Relaxed structures: Pd(001) on MgO(110) (rock salt structure)

The metal film is strained to fit the substrate, and the learned potential PET-MAD placed it. DFT then relaxed the substrate's upper half and the film's two nearest planes, with the rest of the film rigid.

The substrate's slab alone (36 Mg and 36 O atoms), relaxed in r2SCAN+rVV10:
72
Lattice="5.9329 0 0 0 12.5857 0 0 0 26.5324" pbc="T T F"
O 2.964 2.1 5.5
O 5.93 2.1 5.5
O 2.964 6.295 5.5
O 5.93 6.295 5.5
O 2.964 10.49 5.5
O 5.93 10.49 5.5
Mg 2.964 0 5.569
Mg 5.93 0 5.569
Mg 2.964 4.195 5.569
Mg 5.93 4.195 5.569
Mg 2.964 8.39 5.569
Mg 5.93 8.39 5.569
O 1.481 0 6.916
O 4.448 0 6.916
Mg 1.482 2.097 6.871
Mg 4.449 2.097 6.871
O 1.481 4.196 6.916
O 4.448 4.196 6.916
Mg 1.482 6.293 6.871
Mg 4.449 6.293 6.871
O 1.481 8.391 6.916
O 4.448 8.391 6.916
Mg 1.482 10.488 6.871
Mg 4.449 10.488 6.871
Mg 0 0 8.44
Mg 2.966 0 8.44
O 0 2.098 8.44
O 2.966 2.098 8.44
Mg 0 4.195 8.44
Mg 2.966 4.195 8.44
O 0 6.293 8.44
O 2.966 6.293 8.44
Mg 0 8.39 8.44
Mg 2.966 8.39 8.44
O 0 10.488 8.44
O 2.966 10.488 8.44
O 1.482 0 9.888
O 4.449 0 9.888
Mg 1.482 2.098 9.87
Mg 4.449 2.098 9.87
O 1.482 4.195 9.888
O 4.449 4.195 9.888
Mg 1.482 6.293 9.87
Mg 4.449 6.293 9.87
O 1.482 8.39 9.888
O 4.449 8.39 9.888
Mg 1.482 10.488 9.87
Mg 4.449 10.488 9.87
O 2.965 2.098 11.402
O 5.931 2.098 11.402
O 2.965 6.293 11.402
O 5.931 6.293 11.402
O 2.965 10.488 11.402
O 5.931 10.488 11.402
Mg 2.965 0 11.456
Mg 5.931 0 11.456
Mg 2.965 4.195 11.456
Mg 5.931 4.195 11.456
Mg 2.965 8.39 11.456
Mg 5.931 8.39 11.456
Mg 1.481 2.098 12.739
Mg 4.448 2.098 12.739
Mg 1.481 6.293 12.739
Mg 4.448 6.293 12.739
Mg 1.481 10.488 12.739
Mg 4.448 10.488 12.739
O 1.481 0 12.82
O 4.448 0 12.82
O 1.481 4.195 12.82
O 4.448 4.195 12.82
O 1.481 8.39 12.82
O 4.448 8.39 12.82

The strained film alone (40 Pd atoms), relaxed in r2SCAN+rVV10:
40
Lattice="5.9329 0 0 0 12.5857 0 0 0 26.5324" pbc="T T F"
Pd 0.812 0.249 15.05
Pd 3.185 1.508 15.05
Pd 5.559 2.766 15.05
Pd 1.999 4.025 15.05
Pd 4.372 5.284 15.05
Pd 0.812 6.542 15.05
Pd 3.185 7.801 15.05
Pd 5.559 9.059 15.05
Pd 1.999 10.318 15.05
Pd 4.372 11.576 15.05
Pd 4.966 0.878 17.007
Pd 1.406 2.137 17.007
Pd 3.779 3.396 17.007
Pd 0.219 4.654 17.007
Pd 2.592 5.913 17.007
Pd 4.966 7.171 17.007
Pd 1.406 8.43 17.007
Pd 3.779 9.688 17.007
Pd 0.219 10.947 17.007
Pd 2.592 12.206 17.007
Pd 0.813 0.249 18.987
Pd 3.186 1.508 18.987
Pd 5.559 2.766 18.987
Pd 1.999 4.025 18.987
Pd 4.372 5.283 18.987
Pd 0.813 6.542 18.987
Pd 3.186 7.8 18.987
Pd 5.559 9.059 18.987
Pd 1.999 10.318 18.987
Pd 4.372 11.576 18.987
Pd 4.966 0.878 20.933
Pd 1.406 2.137 20.933
Pd 3.779 3.395 20.933
Pd 0.219 4.654 20.933
Pd 2.592 5.913 20.933
Pd 4.966 7.171 20.933
Pd 1.406 8.43 20.933
Pd 3.779 9.688 20.933
Pd 0.219 10.947 20.933
Pd 2.592 12.205 20.933
